Relaxed structures from a DFT study of NMe3 adsorbed on W(110), with half a layer of O in threefold hollows (2×1)

They can include metastable forms and reference structures, such as a clean host or a free molecule. Learned potentials proposed many of the starting structures, and made any amorphous part.

A slab (C3H9NO8W64), relaxed in r2SCAN+rVV10 with the first 32 atoms held:
85
Lattice="10.9511 0 0 -3.6504 10.3248 0 0 0 29" pbc="T T F"
W 0.913 1.291 5
W 3.65 1.291 5
W 6.388 1.291 5
W 9.126 1.291 5
W 0 3.872 5
W 2.738 3.872 5
W 5.476 3.872 5
W 8.213 3.872 5
W -0.913 6.453 5
W 1.825 6.453 5
W 4.563 6.453 5
W 7.301 6.453 5
W -1.825 9.034 5
W 0.913 9.034 5
W 3.65 9.034 5
W 6.388 9.034 5
W 0 0 7.235
W 2.738 0 7.235
W 5.476 0 7.235
W 8.213 0 7.235
W -0.913 2.581 7.235
W 1.825 2.581 7.235
W 4.563 2.581 7.235
W 7.301 2.581 7.235
W -1.825 5.162 7.235
W 0.913 5.162 7.235
W 3.65 5.162 7.235
W 6.388 5.162 7.235
W -2.738 7.744 7.235
W 0 7.744 7.235
W 2.738 7.744 7.235
W 5.476 7.744 7.235
W 6.373 9.054 9.449
W 0.902 1.301 9.492
W 3.631 1.301 9.461
W 6.374 1.3 9.497
W 9.104 1.303 9.452
W -0.009 3.881 9.492
W 2.727 3.89 9.483
W 5.454 3.892 9.506
W 8.193 3.883 9.453
W -0.92 6.462 9.492
W 1.826 6.454 9.48
W 4.553 6.461 9.515
W 7.283 6.467 9.452
W -1.834 9.045 9.496
W 0.895 9.044 9.458
W 3.641 9.045 9.495
W 9.923 2.651 11.647
W 9.01 5.253 11.649
W 2.642 7.83 11.65
W 5.377 0.079 11.669
W 10.851 0.088 11.652
W 1.827 2.549 11.709
W 7.305 2.556 11.706
W 4.452 2.665 11.658
W 0.901 5.126 11.699
W 6.401 5.143 11.694
W 0.017 7.716 11.711
W 5.499 7.733 11.689
W 8.126 7.829 11.652
W -0.896 10.296 11.716
W 4.575 10.308 11.706
W 3.524 5.205 11.866
O 0.383 3.462 12.835
O 4.095 8.662 12.847
O 1.332 0.899 12.857
O 6.8 0.906 12.858
O 5.914 3.489 12.855
O -0.486 6.056 12.858
O 5.097 6.143 12.88
O -1.401 8.646 12.859
N 3.137 5.151 14.476
H 2.185 7.033 14.496
H 1.037 4.933 14.62
H 1.951 3.415 14.686
H 3.954 7.09 14.662
H 5.218 5.005 14.822
H 4.344 3.464 14.854
C 3.058 6.548 14.942
C 1.942 4.459 14.991
C 4.3 4.516 15.129
H 2.945 6.566 16.034
H 1.941 4.511 16.087
H 4.189 4.598 16.218

A slab (C3H9NO8W64), relaxed in r2SCAN+rVV10 with the first 32 atoms held:
85
Lattice="10.9511 0 0 -3.6504 10.3248 0 0 0 29" pbc="T T F"
W 0.913 1.291 5
W 3.65 1.291 5
W 6.388 1.291 5
W 9.126 1.291 5
W 0 3.872 5
W 2.738 3.872 5
W 5.476 3.872 5
W 8.213 3.872 5
W -0.913 6.453 5
W 1.825 6.453 5
W 4.563 6.453 5
W 7.301 6.453 5
W -1.825 9.034 5
W 0.913 9.034 5
W 3.65 9.034 5
W 6.388 9.034 5
W 0 0 7.235
W 2.738 0 7.235
W 5.476 0 7.235
W 8.213 0 7.235
W -0.913 2.581 7.235
W 1.825 2.581 7.235
W 4.563 2.581 7.235
W 7.301 2.581 7.235
W -1.825 5.162 7.235
W 0.913 5.162 7.235
W 3.65 5.162 7.235
W 6.388 5.162 7.235
W -2.738 7.744 7.235
W 0 7.744 7.235
W 2.738 7.744 7.235
W 5.476 7.744 7.235
W 6.373 9.057 9.449
W 0.902 1.302 9.494
W 3.631 1.299 9.457
W 6.375 1.3 9.5
W 9.104 1.305 9.459
W -0.009 3.881 9.496
W 2.725 3.89 9.478
W 5.456 3.89 9.504
W 8.193 3.881 9.456
W -0.921 6.463 9.492
W 1.824 6.455 9.477
W 4.553 6.462 9.509
W 7.283 6.467 9.453
W -1.834 9.044 9.496
W 0.896 9.043 9.458
W 3.641 9.046 9.497
W 4.454 2.657 11.645
W 5.377 0.076 11.669
W 10.848 0.088 11.656
W 1.823 2.551 11.699
W 7.306 2.556 11.716
W 9.925 2.659 11.662
W 0.906 5.128 11.703
W 6.401 5.139 11.695
W 9.012 5.25 11.652
W 0.018 7.717 11.71
W 5.498 7.736 11.686
W 2.642 7.826 11.654
W 8.123 7.832 11.651
W -0.897 10.297 11.712
W 4.572 10.305 11.714
W 3.528 5.197 11.833
O 5.075 6.147 12.848
O 1.336 0.901 12.856
O 6.798 0.904 12.866
O 0.403 3.478 12.86
O 5.898 3.49 12.864
O -0.495 6.063 12.853
O -1.401 8.648 12.856
O 4.084 8.646 12.855
H 2.049 3.086 14.403
N 3.225 4.847 14.481
H 1.157 5.305 14.511
H 3.808 2.82 14.556
H 2.243 6.706 14.656
C 2.968 3.446 14.861
H 5.287 4.718 14.911
C 2.088 5.665 14.944
H 4.592 6.341 15.084
C 4.415 5.281 15.239
H 2.856 3.369 15.951
H 2.006 5.607 16.038
H 4.242 5.093 16.306

A slab (C3H9NO8W64), relaxed in r2SCAN+rVV10 with the first 32 atoms held:
85
Lattice="10.9511 0 0 -3.6504 10.3248 0 0 0 29" pbc="T T F"
W 0.913 1.291 5
W 3.65 1.291 5
W 6.388 1.291 5
W 9.126 1.291 5
W 0 3.872 5
W 2.738 3.872 5
W 5.476 3.872 5
W 8.213 3.872 5
W -0.913 6.453 5
W 1.825 6.453 5
W 4.563 6.453 5
W 7.301 6.453 5
W -1.825 9.034 5
W 0.913 9.034 5
W 3.65 9.034 5
W 6.388 9.034 5
W 0 0 7.235
W 2.738 0 7.235
W 5.476 0 7.235
W 8.213 0 7.235
W -0.913 2.581 7.235
W 1.825 2.581 7.235
W 4.563 2.581 7.235
W 7.301 2.581 7.235
W -1.825 5.162 7.235
W 0.913 5.162 7.235
W 3.65 5.162 7.235
W 6.388 5.162 7.235
W -2.738 7.744 7.235
W 0 7.744 7.235
W 2.738 7.744 7.235
W 5.476 7.744 7.235
W 0.903 1.3 9.497
W 3.629 1.297 9.453
W 6.38 1.3 9.497
W 9.109 1.303 9.458
W -0.009 3.883 9.498
W 2.719 3.88 9.454
W 5.466 3.882 9.506
W 8.185 3.888 9.47
W -0.919 6.463 9.497
W 1.81 6.463 9.459
W 4.564 6.454 9.502
W 7.276 6.458 9.48
W -1.835 9.043 9.495
W 0.896 9.046 9.459
W 3.642 9.042 9.496
W 6.372 9.044 9.456
W 4.458 2.658 11.643
W 9.053 5.244 11.647
W 5.38 0.082 11.662
W 10.857 0.084 11.662
W 1.84 2.555 11.713
W 7.314 2.554 11.712
W 9.949 2.662 11.658
W 0.942 5.138 11.716
W 3.558 5.24 11.653
W 0.025 7.721 11.713
W 5.493 7.725 11.709
W 2.641 7.83 11.656
W 8.116 7.844 11.652
W -0.895 10.301 11.713
W 4.582 10.301 11.71
W 6.459 5.152 11.876
O 1.339 0.906 12.861
O 6.821 0.902 12.857
O 5.862 3.411 12.871
O 0.422 3.489 12.863
O -0.48 6.068 12.862
O 4.925 6.107 12.857
O -1.381 8.653 12.86
O 4.082 8.656 12.854
H 9.041 4.489 14.389
H -2.386 6.813 14.383
N 7.09 5.306 14.491
H 6.889 7.404 14.537
H 7.73 3.304 14.622
C 8.088 4.3 14.885
C 7.599 6.636 14.854
H 5.445 4.094 15.001
H 5.141 5.84 15.094
C 5.869 5.055 15.281
H 7.726 6.711 15.943
H 8.252 4.337 15.971
H 6.125 5.045 16.348

A slab (C3H9NO8W64), relaxed in r2SCAN+rVV10 with the first 32 atoms held:
85
Lattice="10.9511 0 0 -3.6504 10.3248 0 0 0 29" pbc="T T F"
W 0.913 1.291 5
W 3.65 1.291 5
W 6.388 1.291 5
W 9.126 1.291 5
W 0 3.872 5
W 2.738 3.872 5
W 5.476 3.872 5
W 8.213 3.872 5
W -0.913 6.453 5
W 1.825 6.453 5
W 4.563 6.453 5
W 7.301 6.453 5
W -1.825 9.034 5
W 0.913 9.034 5
W 3.65 9.034 5
W 6.388 9.034 5
W 0 0 7.235
W 2.738 0 7.235
W 5.476 0 7.235
W 8.213 0 7.235
W -0.913 2.581 7.235
W 1.825 2.581 7.235
W 4.563 2.581 7.235
W 7.301 2.581 7.235
W -1.825 5.162 7.235
W 0.913 5.162 7.235
W 3.65 5.162 7.235
W 6.388 5.162 7.235
W -2.738 7.744 7.235
W 0 7.744 7.235
W 2.738 7.744 7.235
W 5.476 7.744 7.235
W 0.902 1.3 9.498
W 3.634 1.303 9.463
W 6.375 1.303 9.502
W 9.107 1.301 9.46
W -0.009 3.881 9.496
W 2.724 3.882 9.466
W 5.468 3.882 9.5
W 8.195 3.883 9.459
W -0.922 6.462 9.498
W 1.809 6.463 9.461
W 4.554 6.463 9.501
W 7.284 6.469 9.456
W -1.835 9.044 9.497
W 0.895 9.044 9.459
W 3.639 9.044 9.502
W 6.369 9.048 9.461
W 5.376 0.077 11.662
W 10.847 0.083 11.665
W 1.827 2.553 11.707
W 7.314 2.556 11.712
W 4.45 2.65 11.694
W 9.932 2.666 11.662
W 0.924 5.137 11.713
W 6.405 5.141 11.705
W 3.547 5.244 11.672
W 9.028 5.248 11.659
W 0.016 7.717 11.715
W 5.49 7.722 11.716
W 2.638 7.826 11.666
W 8.115 7.829 11.661
W -0.902 10.294 11.706
W 4.574 10.3 11.72
O 1.343 0.9 12.859
O 6.804 0.906 12.866
O 0.423 3.486 12.86
O 5.932 3.515 12.859
O -0.491 6.067 12.858
O 4.998 6.077 12.858
O -1.403 8.647 12.857
O 4.07 8.649 12.863
H 3.889 2.142 13.932
H 3.043 4.506 14.314
C 4.211 2.157 15.03
H 5.251 2.48 15.027
H 1.48 2.559 14.99
C 3.469 4.398 15.342
H 4.506 4.73 15.295
H 4.124 1.127 15.376
N 3.39 3.033 15.79
C 2.025 2.564 15.946
H 2.898 5.051 16.003
H 2.029 1.55 16.346
H 1.493 3.216 16.64

A slab (C3H9NO8W64), relaxed in rev-vdW-DF2 with the first 32 atoms held:
85
Lattice="10.9873 0 0 -3.6624 10.3589 0 0 0 29.0957" pbc="T T F"
W 0.916 1.295 5.017
W 3.662 1.295 5.017
W 6.409 1.295 5.017
W 9.156 1.295 5.017
W 0 3.885 5.017
W 2.747 3.885 5.017
W 5.494 3.885 5.017
W 8.24 3.885 5.017
W -0.916 6.474 5.017
W 1.831 6.474 5.017
W 4.578 6.474 5.017
W 7.325 6.474 5.017
W -1.831 9.064 5.017
W 0.916 9.064 5.017
W 3.662 9.064 5.017
W 6.409 9.064 5.017
W 0 0 7.259
W 2.747 0 7.259
W 5.494 0 7.259
W 8.24 0 7.259
W -0.916 2.59 7.259
W 1.831 2.59 7.259
W 4.578 2.59 7.259
W 7.325 2.59 7.259
W -1.831 5.179 7.259
W 0.916 5.179 7.259
W 3.662 5.179 7.259
W 6.409 5.179 7.259
W -2.747 7.77 7.259
W 0 7.77 7.259
W 2.747 7.77 7.259
W 5.494 7.77 7.259
W 0.905 1.306 9.522
W 3.642 1.306 9.49
W 6.394 1.304 9.526
W 9.134 1.308 9.48
W -0.01 3.893 9.521
W 2.735 3.905 9.511
W 5.472 3.904 9.533
W 8.219 3.897 9.482
W -0.924 6.484 9.521
W 1.831 6.477 9.508
W 4.566 6.48 9.546
W 7.306 6.491 9.481
W -1.841 9.075 9.526
W 0.898 9.076 9.487
W 3.652 9.075 9.524
W 6.393 9.086 9.478
W 5.389 0.087 11.705
W 10.882 0.095 11.691
W 1.827 2.563 11.741
W 7.323 2.569 11.738
W 4.462 2.681 11.695
W 9.951 2.667 11.684
W 0.899 5.147 11.73
W 6.415 5.163 11.725
W 9.036 5.278 11.688
W 0.012 7.747 11.743
W 5.511 7.763 11.722
W 2.647 7.86 11.687
W 8.147 7.863 11.689
W -0.904 10.336 11.748
W 4.584 10.346 11.738
W 3.527 5.228 11.9
O 1.339 0.906 12.903
O 6.826 0.913 12.903
O 0.386 3.479 12.88
O 5.936 3.504 12.899
O -0.486 6.082 12.903
O 5.111 6.166 12.921
O -1.403 8.679 12.903
O 4.108 8.694 12.891
N 3.142 5.168 14.559
H 2.185 7.06 14.567
H 1.031 4.95 14.699
H 3.967 7.119 14.729
H 1.952 3.42 14.755
H 4.358 3.472 14.924
H 5.237 5.024 14.877
C 3.064 6.573 15.017
C 1.944 4.471 15.07
C 4.316 4.533 15.2
H 2.955 6.601 16.118
H 1.941 4.512 16.175
H 4.22 4.616 16.299

A slab (C3H9NO8W64), relaxed in vdW-DF2 with the first 32 atoms held:
85
Lattice="11.2424 0 0 -3.7475 10.5994 0 0 0 29.7714" pbc="T T F"
W 0.937 1.325 5.133
W 3.747 1.325 5.133
W 6.558 1.325 5.133
W 9.369 1.325 5.133
W 0 3.975 5.133
W 2.811 3.975 5.133
W 5.622 3.975 5.133
W 8.431 3.975 5.133
W -0.937 6.625 5.133
W 1.873 6.625 5.133
W 4.684 6.625 5.133
W 7.495 6.625 5.133
W -1.874 9.274 5.133
W 0.937 9.274 5.133
W 3.747 9.274 5.133
W 6.558 9.274 5.133
W 0 0 7.428
W 2.811 0 7.428
W 5.622 0 7.428
W 8.431 0 7.428
W -0.937 2.65 7.428
W 1.873 2.65 7.428
W 4.684 2.65 7.428
W 7.495 2.65 7.428
W -1.874 5.299 7.428
W 0.937 5.299 7.428
W 3.747 5.299 7.428
W 6.558 5.299 7.428
W -2.811 7.95 7.428
W 0 7.95 7.428
W 2.811 7.95 7.428
W 5.622 7.95 7.428
W 0.929 1.335 9.749
W 3.727 1.337 9.71
W 9.347 1.339 9.707
W -0.008 3.984 9.748
W 2.797 3.993 9.725
W 8.411 3.987 9.707
W -0.944 6.634 9.749
W 1.867 6.631 9.722
W 7.476 6.64 9.706
W 0.918 9.287 9.708
W 3.74 9.286 9.75
W 6.541 9.294 9.703
W 6.547 1.334 9.753
W 5.605 3.992 9.757
W 4.674 6.631 9.768
W -1.882 9.285 9.752
W 5.506 0.087 11.979
W 11.125 0.096 11.969
W 1.893 2.614 12.017
W 7.515 2.618 12.022
W 4.56 2.738 11.968
W 10.179 2.732 11.967
W 0.945 5.262 12.01
W 6.585 5.272 12.01
W 9.241 5.397 11.967
W 0.03 7.918 12.022
W 5.655 7.929 12.009
W 2.696 8.045 11.96
W 8.325 8.043 11.967
W -0.907 10.567 12.026
W 4.71 10.573 12.022
W 3.606 5.358 12.095
O 1.376 0.919 13.182
O 6.989 0.921 13.185
O 0.419 3.56 13.167
O 6.068 3.573 13.181
O -0.49 6.214 13.184
O 5.192 6.275 13.187
O -1.433 8.87 13.183
O 4.197 8.875 13.177
N 3.174 5.226 15.119
H 2.079 7.042 15.136
H 3.845 7.237 15.186
H 2.118 3.391 15.286
H 1.09 4.831 15.254
H 5.283 5.256 15.339
H 4.559 3.641 15.391
C 3.008 6.642 15.546
C 2.027 4.422 15.625
C 4.435 4.679 15.696
H 2.963 6.713 16.643
H 2.01 4.433 16.724
H 4.401 4.727 16.795
